Relaxed surfaces of Co3GaNi2 (C2/m)

Miller indices refer to the conventional cell with roughly a = 8.7 Å, b = 5.0 Å, c = 6.2 Å, beta = 90.2°. A slab's termination, or an adsorbate's site, needn't be the most stable one. Unless it was free, the lattice is the bulk crystal's, which may come from another functional.

A (001) slab (12 Co, 4 Ga and 8 Ni atoms, net moment 22.9 μB), relaxed in RPBE:
24
Lattice="5.0838 0 0 2.5419 4.4141 0 0 0 24.502" pbc="T T F"
Ga 5.084 1.453 6.835
Ni 3.813 3.653 7.119
Ni 6.355 3.653 7.119
Co 2.542 1.449 7.208
Co 5.084 0.01 9.09
Co 3.84 2.174 9.119
Co 6.327 2.174 9.119
Co 5.084 4.374 9.162
Ni 1.287 0.717 11.192
Ni 3.796 0.717 11.192
Ga 2.542 2.936 11.217
Co 5.084 2.937 11.154
Co 2.542 1.415 13.348
Ga 5.084 1.415 13.285
Ni 3.829 3.634 13.31
Ni 6.338 3.634 13.31
Co 5.084 4.391 15.34
Co 1.298 2.177 15.383
Co 3.785 2.177 15.383
Co 2.542 4.341 15.412
Co 5.084 2.902 17.294
Ni 1.271 0.698 17.383
Ni 3.813 0.698 17.383
Ga 2.542 2.898 17.667

A (001) slab with O added as an adsorbate (36 Co, 12 Ga, 24 Ni and 1 O atoms, net moment 68.3 μB), relaxed in RPBE with the first 36 atoms held:
73
Lattice="7.6257 4.4141 0 -7.6257 4.4141 0 0 0 24.502" pbc="T T F"
Ga 0 1.453 5.585
Ga -2.542 5.867 5.585
Ga 2.542 5.867 5.585
Ni -3.813 3.653 5.869
Ni -1.271 3.653 5.869
Ni 1.271 3.653 5.869
Ni 3.813 3.653 5.869
Ni -1.271 8.068 5.869
Ni 1.271 8.068 5.869
Co -5.084 5.863 5.958
Co 0 5.863 5.958
Co 5.084 5.863 5.958
Co 0 0.01 7.84
Co -2.542 4.425 7.84
Co 2.542 4.425 7.84
Co -1.244 2.174 7.869
Co 1.244 2.174 7.869
Co -5.084 4.374 7.912
Co 0 4.374 7.912
Co 5.084 4.374 7.912
Co -3.785 6.588 7.869
Co -1.298 6.588 7.869
Co 1.298 6.588 7.869
Co 3.785 6.588 7.869
Co 0 2.937 9.904
Ni -6.338 5.131 9.942
Ni -3.829 5.131 9.942
Ni -1.255 5.131 9.942
Ni 1.255 5.131 9.942
Ni 3.829 5.131 9.942
Ni 6.338 5.131 9.942
Co -2.542 7.351 9.904
Co 2.542 7.351 9.904
Ga -2.542 2.936 9.967
Ga 2.542 2.936 9.967
Ga 0 7.35 9.967
Ga 0.003 1.415 12.03
Ga -2.545 5.829 12.03
Ga 2.542 5.833 12.035
Ni -3.831 3.635 12.063
Ni -1.256 3.637 12.058
Ni 1.255 3.631 12.059
Ni 3.829 3.631 12.059
Co -5.084 5.825 12.106
Co 0.001 5.832 12.101
Co 5.083 5.832 12.101
Ni 1.289 8.049 12.063
Ni -1.286 8.051 12.058
Co -1.294 2.17 14.108
Co 1.297 2.159 14.142
Co -5.084 4.383 14.084
Co 0.002 4.393 14.081
Co 2.542 4.353 14.139
Co 5.081 4.393 14.081
Co -3.839 6.573 14.142
Co -1.248 6.585 14.108
Co 1.266 6.601 14.147
Co 3.818 6.601 14.147
Co -2.551 4.35 14.164
Co 0.009 8.764 14.164
Co 0.013 2.892 16.028
Co -2.555 7.306 16.028
Ni -1.278 5.101 16.123
Ni 1.265 5.121 16.122
Ni 3.818 5.121 16.122
Ni 6.362 5.101 16.123
Ni -6.368 5.13 16.238
Ni -3.799 5.13 16.238
Co 2.542 7.291 16.184
Ga -2.49 2.864 16.356
Ga 2.542 2.968 16.368
Ga -0.052 7.278 16.356
O -5.084 4.304 17.361

A (001) slab with O added as an adsorbate (36 Co, 12 Ga, 24 Ni and 1 O atoms, net moment 67.6 μB), relaxed in RPBE with the first 36 atoms held:
73
Lattice="7.6257 4.4141 0 -7.6257 4.4141 0 0 0 24.502" pbc="T T F"
Ga 0 1.453 5.585
Ga -2.542 5.867 5.585
Ga 2.542 5.867 5.585
Ni -3.813 3.653 5.869
Ni -1.271 3.653 5.869
Ni 1.271 3.653 5.869
Ni 3.813 3.653 5.869
Ni -1.271 8.068 5.869
Ni 1.271 8.068 5.869
Co -5.084 5.863 5.958
Co 0 5.863 5.958
Co 5.084 5.863 5.958
Co 0 0.01 7.84
Co -2.542 4.425 7.84
Co 2.542 4.425 7.84
Co -1.244 2.174 7.869
Co 1.244 2.174 7.869
Co -5.084 4.374 7.912
Co 0 4.374 7.912
Co 5.084 4.374 7.912
Co -3.785 6.588 7.869
Co -1.298 6.588 7.869
Co 1.298 6.588 7.869
Co 3.785 6.588 7.869
Co 0 2.937 9.904
Ni -6.338 5.131 9.942
Ni -3.829 5.131 9.942
Ni -1.255 5.131 9.942
Ni 1.255 5.131 9.942
Ni 3.829 5.131 9.942
Ni 6.338 5.131 9.942
Co -2.542 7.351 9.904
Co 2.542 7.351 9.904
Ga -2.542 2.936 9.967
Ga 2.542 2.936 9.967
Ga 0 7.35 9.967
Ga -0.001 1.42 12.019
Ga -2.542 5.832 12.042
Ga 2.542 5.834 12.019
Ni -3.825 3.639 12.063
Ni -1.259 3.639 12.063
Ni 1.249 3.64 12.055
Ni 3.828 3.629 12.061
Co -5.082 5.834 12.107
Co -0.002 5.834 12.107
Co 5.084 5.823 12.096
Ni -1.286 8.043 12.061
Ni 1.293 8.054 12.055
Co -1.295 2.17 14.113
Co 1.301 2.177 14.108
Co -5.065 4.398 14.101
Co -0.019 4.398 14.101
Co 2.537 4.356 14.133
Co 5.084 4.387 14.075
Co 1.24 6.591 14.107
Co 3.837 6.585 14.113
Co 0.004 8.77 14.133
Co -2.542 4.345 14.168
Co -3.824 6.6 14.155
Co -1.26 6.6 14.155
Co -0.029 2.897 16.024
Co 2.57 7.311 16.023
Ni -6.343 5.128 16.117
Ni 1.258 5.128 16.117
Ni 3.807 5.07 16.113
Ni 6.36 5.07 16.113
Ni -3.82 5.087 16.244
Ni -1.264 5.087 16.244
Co -2.542 7.289 16.178
Ga -2.542 2.802 16.365
Ga 2.474 2.938 16.353
Ga 0.067 7.352 16.353
O -2.542 5.904 17.376

A (001) slab with O added as an adsorbate (36 Co, 12 Ga, 24 Ni and 1 O atoms, net moment 68.2 μB), relaxed in RPBE with the first 36 atoms held:
73
Lattice="7.6257 4.4141 0 -7.6257 4.4141 0 0 0 24.502" pbc="T T F"
Ga 0 1.453 5.585
Ga -2.542 5.867 5.585
Ga 2.542 5.867 5.585
Ni -3.813 3.653 5.869
Ni -1.271 3.653 5.869
Ni 1.271 3.653 5.869
Ni 3.813 3.653 5.869
Ni -1.271 8.068 5.869
Ni 1.271 8.068 5.869
Co -5.084 5.863 5.958
Co 0 5.863 5.958
Co 5.084 5.863 5.958
Co 0 0.01 7.84
Co -2.542 4.425 7.84
Co 2.542 4.425 7.84
Co -1.244 2.174 7.869
Co 1.244 2.174 7.869
Co -5.084 4.374 7.912
Co 0 4.374 7.912
Co 5.084 4.374 7.912
Co -3.785 6.588 7.869
Co -1.298 6.588 7.869
Co 1.298 6.588 7.869
Co 3.785 6.588 7.869
Co 0 2.937 9.904
Ni -6.338 5.131 9.942
Ni -3.829 5.131 9.942
Ni -1.255 5.131 9.942
Ni 1.255 5.131 9.942
Ni 3.829 5.131 9.942
Ni 6.338 5.131 9.942
Co -2.542 7.351 9.904
Co 2.542 7.351 9.904
Ga -2.542 2.936 9.967
Ga 2.542 2.936 9.967
Ga 0 7.35 9.967
Ga -0.002 1.419 12.025
Ni 1.253 3.639 12.047
Ga -2.54 5.827 12.038
Ga 2.552 5.836 12.037
Ni -1.289 8.051 12.049
Ni -3.824 3.636 12.075
Ni -1.255 3.64 12.062
Ni 3.83 3.631 12.053
Co -5.08 5.825 12.105
Co 0.007 5.837 12.097
Co 5.086 5.836 12.107
Ni 1.297 8.051 12.057
Co -1.293 2.179 14.124
Co 1.311 2.175 14.103
Co 2.539 4.346 14.131
Co -5.08 4.385 14.11
Co 0.001 4.4 14.082
Co 5.078 4.399 14.077
Co -3.831 6.585 14.14
Co -1.239 6.596 14.113
Co 1.265 6.601 14.133
Co 0.008 8.749 14.132
Co -3.793 2.198 14.19
Co -2.545 4.339 14.199
Co 0.028 2.917 16.027
Co -2.532 7.303 16.027
Ni 1.234 0.73 16.106
Ni -1.228 5.128 16.115
Ni 1.295 5.121 16.113
Ni 3.823 5.065 16.107
Ni 6.365 5.089 16.115
Ni -3.816 5.171 16.226
Co 2.52 7.325 16.171
Ga 2.537 2.913 16.388
Ga -0.001 7.317 16.385
Ga -2.4 2.825 16.506
O -3.913 3.649 17.399
